Relaxed structures: TiNb2Pt

In TiNb2Pt, every Nb atom was replaced by Zr, Ta or W. Each began in the structure of TiNb2Pt, and the atoms and the lattice relaxed within its symmetry.

TiNb2Pt (Ama2), relaxed in PBEsol (our DFT code):
{"group": "Ama2", "cell": {"a": 5.105, "b": 7.185, "c": 7.163}, "sites": [["Nb", "4a", 0, 0, 0.3737], ["Nb", "4b", 0.25, 0.375, 0.2508], ["Pt", "4b", 0.25, 0.2538, 0.6255], ["Ti", "4b", 0.25, 0.1243, 0.001]]}

TiNb2Pt (Ama2), relaxed in LDA (VASP):
{"group": "Ama2", "cell": {"a": 5.075, "b": 7.134, "c": 7.11}, "sites": [["Nb", "4a", 0, 0, 0.3738], ["Nb", "4b", 0.25, 0.3751, 0.2508], ["Pt", "4b", 0.25, 0.254, 0.6255], ["Ti", "4b", 0.25, 0.1243, 0.001]]}

TiNb2Pt (Ama2), relaxed in mBEEF (VASP):
{"group": "Ama2", "cell": {"a": 5.097, "b": 7.186, "c": 7.165}, "sites": [["Nb", "4a", 0, 0, 0.3735], ["Nb", "4b", 0.25, 0.3749, 0.2512], ["Pt", "4b", 0.25, 0.2533, 0.6257], ["Ti", "4b", 0.25, 0.1246, 0.0007]]}

TiNb2Pt (Ama2), relaxed in r2SCAN+SOC (our DFT code):
{"group": "Ama2", "cell": {"a": 5.135, "b": 7.24, "c": 7.219}, "sites": [["Nb", "4a", 0, 0, 0.3734], ["Nb", "4b", 0.25, 0.375, 0.2511], ["Pt", "4b", 0.25, 0.2535, 0.6254], ["Ti", "4b", 0.25, 0.1242, 0.0011]]}

TiNb2Pt (Ama2), relaxed in HSE06 (our DFT code):
{"group": "Ama2", "cell": {"a": 5.119, "b": 7.219, "c": 7.194}, "sites": [["Nb", "4a", 0, 0, 0.3732], ["Nb", "4b", 0.25, 0.3747, 0.251], ["Pt", "4b", 0.25, 0.2531, 0.6255], ["Ti", "4b", 0.25, 0.1242, 0.0014]]}

TiNb2Pt (Ama2), relaxed in HISS (our DFT code):
{"group": "Ama2", "cell": {"a": 5.112, "b": 7.207, "c": 7.184}, "sites": [["Nb", "4a", 0, 0, 0.3724], ["Nb", "4b", 0.25, 0.3745, 0.2515], ["Pt", "4b", 0.25, 0.2518, 0.6256], ["Ti", "4b", 0.25, 0.1241, 0.0017]]}

TiNb2Pt (Ama2), relaxed in optB88-vdW (SIESTA):
{"group": "Ama2", "cell": {"a": 5.158, "b": 7.26, "c": 7.24}, "sites": [["Nb", "4a", 0, 0, 0.3737], ["Nb", "4b", 0.25, 0.3752, 0.251], ["Pt", "4b", 0.25, 0.2542, 0.6254], ["Ti", "4b", 0.25, 0.1243, 0.001]]}

TiZr2Pt (Ama2), relaxed in PBEsol (our DFT code):
{"group": "Ama2", "cell": {"a": 5.308, "b": 7.427, "c": 7.387}, "sites": [["Pt", "4b", 0.25, 0.2491, 0.6254], ["Ti", "4b", 0.25, 0.1224, 0.0009], ["Zr", "4a", 0, 0, 0.3702], ["Zr", "4b", 0.25, 0.3744, 0.2547]]}

TiZr2Pt (Ama2), relaxed in r2SCAN+SOC (our DFT code):
{"group": "Ama2", "cell": {"a": 5.353, "b": 7.51, "c": 7.444}, "sites": [["Pt", "4b", 0.25, 0.2483, 0.6256], ["Ti", "4b", 0.25, 0.1226, 0.0006], ["Zr", "4a", 0, 0, 0.3693], ["Zr", "4b", 0.25, 0.3739, 0.2556]]}

TiZr2Pt (Ama2), relaxed in HSE06 (our DFT code):
{"group": "Ama2", "cell": {"a": 5.347, "b": 7.524, "c": 7.41}, "sites": [["Pt", "4b", 0.25, 0.2473, 0.626], ["Ti", "4b", 0.25, 0.1238, 0.9996], ["Zr", "4a", 0, 0, 0.3683], ["Zr", "4b", 0.25, 0.3733, 0.2571]]}

TiZr2Pt (Ama2), relaxed in HISS (our DFT code):
{"group": "Ama2", "cell": {"a": 5.36, "b": 7.56, "c": 7.349}, "sites": [["Pt", "4b", 0.25, 0.2462, 0.6273], ["Ti", "4b", 0.25, 0.1266, 0.9976], ["Zr", "4a", 0, 0, 0.3668], ["Zr", "4b", 0.25, 0.3722, 0.2595]]}

TiTa2Pt (Ama2), relaxed in PBEsol (our DFT code):
{"group": "Ama2", "cell": {"a": 5.123, "b": 7.168, "c": 7.153}, "sites": [["Pt", "4b", 0.25, 0.2522, 0.6258], ["Ta", "4a", 0, 0, 0.3739], ["Ta", "4b", 0.25, 0.3741, 0.2504], ["Ti", "4b", 0.25, 0.1243, 0.0009]]}

TiTa2Pt (Ama2), relaxed in r2SCAN+SOC (our DFT code):
{"group": "Ama2", "cell": {"a": 5.148, "b": 7.205, "c": 7.192}, "sites": [["Pt", "4b", 0.25, 0.252, 0.6259], ["Ta", "4a", 0, 0, 0.3739], ["Ta", "4b", 0.25, 0.3742, 0.2504], ["Ti", "4b", 0.25, 0.1242, 0.0009]]}

TiTa2Pt (Ama2), relaxed in HSE06 (our DFT code):
{"group": "Ama2", "cell": {"a": 5.144, "b": 7.203, "c": 7.189}, "sites": [["Pt", "4b", 0.25, 0.2516, 0.6258], ["Ta", "4a", 0, 0, 0.3734], ["Ta", "4b", 0.25, 0.3741, 0.2507], ["Ti", "4b", 0.25, 0.1242, 0.0011]]}

TiTa2Pt (Ama2), relaxed in HISS (our DFT code):
{"group": "Ama2", "cell": {"a": 5.134, "b": 7.191, "c": 7.174}, "sites": [["Pt", "4b", 0.25, 0.2509, 0.6258], ["Ta", "4a", 0, 0, 0.3731], ["Ta", "4b", 0.25, 0.3741, 0.251], ["Ti", "4b", 0.25, 0.1243, 0.0012]]}

TiW2Pt (Ama2), relaxed in PBEsol (our DFT code):
{"group": "Ama2", "cell": {"a": 5.002, "b": 7.072, "c": 6.97}, "sites": [["Pt", "4b", 0.25, 0.2658, 0.6252], ["Ti", "4b", 0.25, 0.1256, 0.9977], ["W", "4a", 0, 0, 0.3849], ["W", "4b", 0.25, 0.3829, 0.2433]]}

TiW2Pt (Ama2), relaxed in LDA (VASP):
{"group": "Ama2", "cell": {"a": 4.982, "b": 7.031, "c": 6.936}, "sites": [["Pt", "4b", 0.25, 0.2663, 0.6252], ["Ti", "4b", 0.25, 0.1256, 0.9975], ["W", "4a", 0, 0, 0.385], ["W", "4b", 0.25, 0.3827, 0.2435]]}

TiW2Pt (Ama2), relaxed in mBEEF (VASP):
{"group": "Ama2", "cell": {"a": 4.978, "b": 7.063, "c": 6.934}, "sites": [["Pt", "4b", 0.25, 0.2655, 0.6254], ["Ti", "4b", 0.25, 0.1257, 0.9978], ["W", "4a", 0, 0, 0.3856], ["W", "4b", 0.25, 0.3841, 0.2423]]}

TiW2Pt (Ama2), relaxed in r2SCAN+SOC (our DFT code):
{"group": "Ama2", "cell": {"a": 5.028, "b": 7.114, "c": 6.999}, "sites": [["Pt", "4b", 0.25, 0.2665, 0.6252], ["Ti", "4b", 0.25, 0.1258, 0.9978], ["W", "4a", 0, 0, 0.3856], ["W", "4b", 0.25, 0.3832, 0.2425]]}

TiW2Pt (Ama2), relaxed in HSE06 (our DFT code):
{"group": "Ama2", "cell": {"a": 5.012, "b": 7.115, "c": 6.982}, "sites": [["Pt", "4b", 0.25, 0.2678, 0.6254], ["Ti", "4b", 0.25, 0.1256, 0.9981], ["W", "4a", 0, 0, 0.3862], ["W", "4b", 0.25, 0.3846, 0.2415]]}

TiW2Pt (Ama2), relaxed in HISS (our DFT code):
{"group": "Ama2", "cell": {"a": 5.008, "b": 7.088, "c": 6.962}, "sites": [["Pt", "4b", 0.25, 0.2673, 0.6258], ["Ti", "4b", 0.25, 0.1252, 0.9983], ["W", "4a", 0, 0, 0.3856], ["W", "4b", 0.25, 0.3828, 0.2413]]}

TiW2Pt (Ama2), relaxed in optB88-vdW (SIESTA):
{"group": "Ama2", "cell": {"a": 5.055, "b": 7.165, "c": 7.04}, "sites": [["Pt", "4b", 0.25, 0.2684, 0.625], ["Ti", "4b", 0.25, 0.1259, 0.9976], ["W", "4a", 0, 0, 0.3861], ["W", "4b", 0.25, 0.3845, 0.2424]]}

TiZr2Pt (Ama2), held on the lattice of TiNb2Pt, relaxed in r2SCAN (our DFT code):
{"group": "Ama2", "cell": {"a": 5.137, "b": 7.242, "c": 7.222}, "sites": [["Pt", "4b", 0.25, 0.2496, 0.6253], ["Ti", "4b", 0.25, 0.1209, 0.0006], ["Zr", "4a", 0, 0, 0.3707], ["Zr", "4b", 0.25, 0.3745, 0.2544]]}

TiZr2Pt (Ama2), held on the lattice of TiNb2Pt, relaxed in PBEsol (our DFT code):
{"group": "Ama2", "cell": {"a": 5.105, "b": 7.185, "c": 7.163}, "sites": [["Pt", "4b", 0.25, 0.2503, 0.6253], ["Ti", "4b", 0.25, 0.1215, 0.0006], ["Zr", "4a", 0, 0, 0.3713], ["Zr", "4b", 0.25, 0.3747, 0.2539]]}

TiZr2Pt (Ama2), held on the lattice of TiNb2Pt, relaxed in r2SCAN+SOC (our DFT code):
{"group": "Ama2", "cell": {"a": 5.135, "b": 7.239, "c": 7.219}, "sites": [["Pt", "4b", 0.25, 0.2497, 0.6253], ["Ti", "4b", 0.25, 0.121, 0.0006], ["Zr", "4a", 0, 0, 0.3708], ["Zr", "4b", 0.25, 0.3745, 0.2544]]}

TiZr2Pt (Ama2), held on the lattice of TiNb2Pt, relaxed in HSE06 (our DFT code):
{"group": "Ama2", "cell": {"a": 5.119, "b": 7.216, "c": 7.195}, "sites": [["Pt", "4b", 0.25, 0.249, 0.6252], ["Ti", "4b", 0.25, 0.1206, 0.0006], ["Zr", "4a", 0, 0, 0.3703], ["Zr", "4b", 0.25, 0.3747, 0.255]]}

TiZr2Pt (Ama2), held on the lattice of TiNb2Pt, relaxed in HISS (our DFT code):
{"group": "Ama2", "cell": {"a": 5.112, "b": 7.208, "c": 7.185}, "sites": [["Pt", "4b", 0.25, 0.2485, 0.6253], ["Ti", "4b", 0.25, 0.1201, 0.0003], ["Zr", "4a", 0, 0, 0.3698], ["Zr", "4b", 0.25, 0.3749, 0.2557]]}
